Relaxed structures from a DFT study of Ru(CO) adsorbed on Ru(10-15)

They can include metastable forms and reference structures, such as a clean host or a free molecule. Learned potentials proposed many of the starting structures, and made any amorphous part.

A slab (CORu81), relaxed in rev-vdW-DF2 with the first 40 atoms held:
83
Lattice="12.5651 0 0 -1.1695 10.7792 0 0 0 25" pbc="T T F"
Ru 6.883 0.747 6
Ru 6.591 3.442 6
Ru 6.299 6.136 6
Ru 6.006 8.831 6
Ru 0.308 0.034 6.134
Ru 0.016 2.728 6.134
Ru -0.276 5.423 6.134
Ru -0.569 8.118 6.134
Ru 4.544 1.856 6.803
Ru 4.252 4.551 6.803
Ru 3.96 7.246 6.803
Ru 3.667 9.941 6.803
Ru 10.535 1.143 6.937
Ru 10.242 3.838 6.937
Ru 9.95 6.533 6.937
Ru 9.657 9.227 6.937
Ru 2.498 0.271 7.607
Ru 2.205 2.966 7.607
Ru 1.913 5.661 7.607
Ru 1.621 8.355 7.607
Ru 8.196 2.252 7.741
Ru 7.903 4.947 7.741
Ru 7.611 7.642 7.741
Ru 7.318 10.337 7.741
Ru 0.159 1.381 8.411
Ru -0.134 4.075 8.411
Ru -0.426 6.77 8.411
Ru -0.718 9.465 8.411
Ru 6.149 0.667 8.544
Ru 5.857 3.362 8.544
Ru 5.564 6.057 8.544
Ru 5.272 8.752 8.544
Ru 10.385 2.49 9.214
Ru 10.092 5.185 9.214
Ru 9.8 7.88 9.214
Ru 9.508 10.574 9.214
Ru 3.81 1.777 9.348
Ru 3.518 4.471 9.348
Ru 3.225 7.166 9.348
Ru 2.933 9.861 9.348
Ru 8.351 0.906 10.01
Ru 8.046 3.599 10.004
Ru 7.751 6.295 9.991
Ru 7.462 8.99 10.005
Ru 1.771 0.193 10.111
Ru 1.479 2.884 10.112
Ru 1.179 5.58 10.124
Ru 0.888 8.276 10.121
Ru 5.999 2.008 10.803
Ru 5.71 4.715 10.801
Ru 5.419 7.4 10.8
Ru 5.122 10.106 10.802
Ru 11.964 1.298 10.942
Ru 11.682 3.992 10.934
Ru 11.397 6.69 10.94
Ru 11.098 9.386 10.933
Ru 3.924 0.425 11.645
Ru 3.337 5.816 11.634
Ru 9.624 2.42 11.736
Ru 3.636 3.125 11.651
Ru 3.049 8.507 11.654
Ru 8.75 10.479 11.738
Ru 9.358 5.037 11.758
Ru 9.052 7.868 11.759
Ru 1.572 1.534 12.322
Ru 1.309 4.205 12.33
Ru 0.993 6.924 12.331
Ru 0.725 9.642 12.327
Ru 7.556 0.821 12.471
Ru 7.242 3.488 12.477
Ru 6.653 8.928 12.476
Ru 6.964 6.21 12.62
Ru 11.9 2.665 13.088
Ru 11.57 5.355 13.101
Ru 11.278 8.032 13.102
Ru 11.027 10.727 13.087
Ru 5.305 1.934 13.233
Ru 4.981 4.602 13.239
Ru 4.682 7.354 13.237
Ru 4.427 10.029 13.232
Ru 9.308 6.462 13.786
C 7.411 6.262 14.595
O 6.991 6.222 15.703

A slab (CORu81), relaxed in rev-vdW-DF2 with the first 40 atoms held:
83
Lattice="12.5651 0 0 -1.1695 10.7792 0 0 0 25" pbc="T T F"
Ru 6.883 0.747 6
Ru 6.591 3.442 6
Ru 6.299 6.136 6
Ru 6.006 8.831 6
Ru 0.308 0.034 6.134
Ru 0.016 2.728 6.134
Ru -0.276 5.423 6.134
Ru -0.569 8.118 6.134
Ru 4.544 1.856 6.803
Ru 4.252 4.551 6.803
Ru 3.96 7.246 6.803
Ru 3.667 9.941 6.803
Ru 10.535 1.143 6.937
Ru 10.242 3.838 6.937
Ru 9.95 6.533 6.937
Ru 9.657 9.227 6.937
Ru 2.498 0.271 7.607
Ru 2.205 2.966 7.607
Ru 1.913 5.661 7.607
Ru 1.621 8.355 7.607
Ru 8.196 2.252 7.741
Ru 7.903 4.947 7.741
Ru 7.611 7.642 7.741
Ru 7.318 10.337 7.741
Ru 0.159 1.381 8.411
Ru -0.134 4.075 8.411
Ru -0.426 6.77 8.411
Ru -0.718 9.465 8.411
Ru 6.149 0.667 8.544
Ru 5.857 3.362 8.544
Ru 5.564 6.057 8.544
Ru 5.272 8.752 8.544
Ru 10.385 2.49 9.214
Ru 10.092 5.185 9.214
Ru 9.8 7.88 9.214
Ru 9.508 10.574 9.214
Ru 3.81 1.777 9.348
Ru 3.518 4.471 9.348
Ru 3.225 7.166 9.348
Ru 2.933 9.861 9.348
Ru 8.342 0.911 10.012
Ru 8.056 3.601 10.007
Ru 7.758 6.289 10.012
Ru 7.463 8.99 10.024
Ru 1.764 0.192 10.119
Ru 1.477 2.887 10.117
Ru 1.186 5.581 10.117
Ru 0.887 8.274 10.12
Ru 5.998 2.02 10.801
Ru 5.705 4.704 10.803
Ru 5.419 7.403 10.791
Ru 5.124 10.101 10.791
Ru 11.975 1.298 10.934
Ru 11.676 3.993 10.941
Ru 11.389 6.689 10.934
Ru 11.108 9.385 10.943
Ru 3.924 0.427 11.647
Ru 3.636 3.123 11.644
Ru 3.345 5.81 11.642
Ru 3.046 8.512 11.644
Ru 9.629 2.405 11.736
Ru 9.336 5.106 11.734
Ru 9.069 7.717 11.744
Ru 8.759 10.578 11.745
Ru 1.595 1.546 12.331
Ru 1.275 4.228 12.329
Ru 1.013 6.913 12.331
Ru 0.712 9.619 12.328
Ru 7.544 0.825 12.479
Ru 7.26 3.515 12.472
Ru 6.959 6.204 12.481
Ru 6.618 8.898 12.557
Ru 11.905 2.652 13.086
Ru 11.613 5.352 13.086
Ru 11.296 8.067 13.135
Ru 11.005 10.713 13.136
Ru 5.31 1.946 13.232
Ru 5.02 4.628 13.235
Ru 4.722 7.325 13.233
Ru 4.428 10.03 13.236
Ru 8.899 9.145 13.752
C 10.575 9.323 14.839
O 11.029 9.373 15.939

A slab (CORu81), relaxed in rev-vdW-DF2 with the first 40 atoms held:
83
Lattice="12.5651 0 0 -1.1695 10.7792 0 0 0 25" pbc="T T F"
Ru 6.883 0.747 6
Ru 6.591 3.442 6
Ru 6.299 6.136 6
Ru 6.006 8.831 6
Ru 0.308 0.034 6.134
Ru 0.016 2.728 6.134
Ru -0.276 5.423 6.134
Ru -0.569 8.118 6.134
Ru 4.544 1.856 6.803
Ru 4.252 4.551 6.803
Ru 3.96 7.246 6.803
Ru 3.667 9.941 6.803
Ru 10.535 1.143 6.937
Ru 10.242 3.838 6.937
Ru 9.95 6.533 6.937
Ru 9.657 9.227 6.937
Ru 2.498 0.271 7.607
Ru 2.205 2.966 7.607
Ru 1.913 5.661 7.607
Ru 1.621 8.355 7.607
Ru 8.196 2.252 7.741
Ru 7.903 4.947 7.741
Ru 7.611 7.642 7.741
Ru 7.318 10.337 7.741
Ru 0.159 1.381 8.411
Ru -0.134 4.075 8.411
Ru -0.426 6.77 8.411
Ru -0.718 9.465 8.411
Ru 6.149 0.667 8.544
Ru 5.857 3.362 8.544
Ru 5.564 6.057 8.544
Ru 5.272 8.752 8.544
Ru 10.385 2.49 9.214
Ru 10.092 5.185 9.214
Ru 9.8 7.88 9.214
Ru 9.508 10.574 9.214
Ru 3.81 1.777 9.348
Ru 3.518 4.471 9.348
Ru 3.225 7.166 9.348
Ru 2.933 9.861 9.348
Ru 8.34 0.906 10.024
Ru 8.05 3.606 10.012
Ru 7.764 6.296 10.007
Ru 7.466 8.984 10.012
Ru 1.764 0.19 10.12
Ru 1.472 2.887 10.119
Ru 1.185 5.582 10.117
Ru 0.894 8.276 10.117
Ru 6.001 2.017 10.791
Ru 5.706 4.715 10.801
Ru 5.413 7.399 10.803
Ru 5.127 10.098 10.791
Ru 11.986 1.3 10.943
Ru 11.682 3.993 10.933
Ru 11.384 6.688 10.941
Ru 11.096 9.384 10.934
Ru 3.924 0.428 11.644
Ru 3.632 3.122 11.647
Ru 3.343 5.818 11.644
Ru 3.052 8.505 11.642
Ru 9.637 2.494 11.745
Ru 9.336 5.1 11.736
Ru 9.044 7.801 11.734
Ru 8.777 10.411 11.745
Ru 1.589 1.534 12.329
Ru 1.303 4.241 12.331
Ru 0.983 6.923 12.328
Ru 0.72 9.608 12.331
Ru 7.252 3.52 12.479
Ru 6.967 6.21 12.472
Ru 6.667 8.899 12.481
Ru 7.496 0.814 12.558
Ru 11.883 2.63 13.135
Ru 11.612 5.347 13.085
Ru 11.32 8.047 13.086
Ru 11.004 10.761 13.134
Ru 5.306 1.946 13.236
Ru 5.018 4.64 13.232
Ru 4.728 7.323 13.235
Ru 4.43 10.02 13.233
Ru 9.775 1.06 13.751
C 11.454 1.24 14.837
O 11.915 1.29 15.933

A slab (CORu81), relaxed in rev-vdW-DF2 with the first 40 atoms held:
83
Lattice="12.5651 0 0 -1.1695 10.7792 0 0 0 25" pbc="T T F"
Ru 6.883 0.747 6
Ru 6.591 3.442 6
Ru 6.299 6.136 6
Ru 6.006 8.831 6
Ru 0.308 0.034 6.134
Ru 0.016 2.728 6.134
Ru -0.276 5.423 6.134
Ru -0.569 8.118 6.134
Ru 4.544 1.856 6.803
Ru 4.252 4.551 6.803
Ru 3.96 7.246 6.803
Ru 3.667 9.941 6.803
Ru 10.535 1.143 6.937
Ru 10.242 3.838 6.937
Ru 9.95 6.533 6.937
Ru 9.657 9.227 6.937
Ru 2.498 0.271 7.607
Ru 2.205 2.966 7.607
Ru 1.913 5.661 7.607
Ru 1.621 8.355 7.607
Ru 8.196 2.252 7.741
Ru 7.903 4.947 7.741
Ru 7.611 7.642 7.741
Ru 7.318 10.337 7.741
Ru 0.159 1.381 8.411
Ru -0.134 4.075 8.411
Ru -0.426 6.77 8.411
Ru -0.718 9.465 8.411
Ru 6.149 0.667 8.544
Ru 5.857 3.362 8.544
Ru 5.564 6.057 8.544
Ru 5.272 8.752 8.544
Ru 10.385 2.49 9.214
Ru 10.092 5.185 9.214
Ru 9.8 7.88 9.214
Ru 9.508 10.574 9.214
Ru 3.81 1.777 9.348
Ru 3.518 4.471 9.348
Ru 3.225 7.166 9.348
Ru 2.933 9.861 9.348
Ru 8.349 0.906 10.007
Ru 8.051 3.594 10.012
Ru 7.755 6.295 10.024
Ru 7.465 8.996 10.012
Ru 1.77 0.193 10.117
Ru 1.479 2.886 10.117
Ru 1.18 5.579 10.12
Ru 0.887 8.277 10.119
Ru 5.998 2.01 10.803
Ru 5.712 4.708 10.791
Ru 5.416 7.406 10.791
Ru 5.121 10.104 10.801
Ru 11.969 1.299 10.941
Ru 11.681 3.995 10.934
Ru 11.401 6.69 10.943
Ru 11.098 9.382 10.933
Ru 3.928 0.428 11.644
Ru 3.637 3.115 11.642
Ru 3.339 5.817 11.644
Ru 3.047 8.512 11.647
Ru 9.629 2.411 11.734
Ru 9.362 5.022 11.745
Ru 9.052 7.884 11.745
Ru 8.751 10.49 11.736
Ru 1.568 1.534 12.328
Ru 1.305 4.218 12.331
Ru 1.005 6.924 12.328
Ru 0.718 9.631 12.331
Ru 7.552 0.82 12.472
Ru 7.252 3.51 12.481
Ru 6.667 8.909 12.479
Ru 6.911 6.203 12.558
Ru 11.905 2.657 13.086
Ru 11.589 5.373 13.135
Ru 11.299 8.019 13.136
Ru 11.027 10.737 13.086
Ru 5.313 1.934 13.235
Ru 5.015 4.63 13.233
Ru 4.721 7.335 13.236
Ru 4.433 10.03 13.232
Ru 9.19 6.451 13.751
C 10.868 6.633 14.838
O 11.319 6.687 15.938
